Relaxed surfaces of HgMgNi2O4 (P-3m1)

Miller indices refer to the conventional cell with roughly a = 3.1 Å, c = 10.8 Å. A slab's termination, or an adsorbate's site, needn't be the most stable one. Unless it was free, the lattice is the bulk crystal's, which may come from another functional.

A (01-12) slab (5 Hg, 5 Mg, 10 Ni and 20 O atoms), relaxed in r2SCAN+U:
40
Lattice="3.0538 0 0 0 12.0376 0 0 0 25.5775" pbc="T T F"
O 0 1.825 7.285
Ni 1.527 3.062 7.717
O 0 4.531 7.94
Hg 0 11.954 7.851
Mg 1.527 5.913 8.214
O 0 7.359 8.395
Ni 1.527 8.754 8.59
O 0 10.093 8.646
O 1.527 2.957 9.718
Ni 0 4.258 10.034
O 1.527 5.715 10.279
Hg 1.527 1.085 10.372
Mg 0 7.124 10.482
O 1.527 8.578 10.66
Ni 0 10.017 10.819
O 1.527 11.292 11.132
O 0 4.172 12.075
Ni 1.527 5.47 12.389
O 0 6.928 12.586
Hg 0 2.325 12.789
Mg 1.527 8.343 12.788
O 0 9.759 12.99
Ni 1.527 11.217 13.187
O 0 0.477 13.502
O 1.527 5.395 14.445
Ni 0 6.67 14.757
O 1.527 8.109 14.916
Mg 0 9.562 15.094
Hg 1.527 3.565 15.205
O 1.527 10.972 15.298
Ni 0 0.392 15.543
O 1.527 1.693 15.859
O 0 6.595 16.93
Ni 1.527 7.934 16.986
O 0 9.329 17.181
Mg 1.527 10.774 17.363
O 0 0.118 17.636
Hg 0 4.733 17.726
Ni 1.527 1.588 17.86
O 0 2.825 18.292
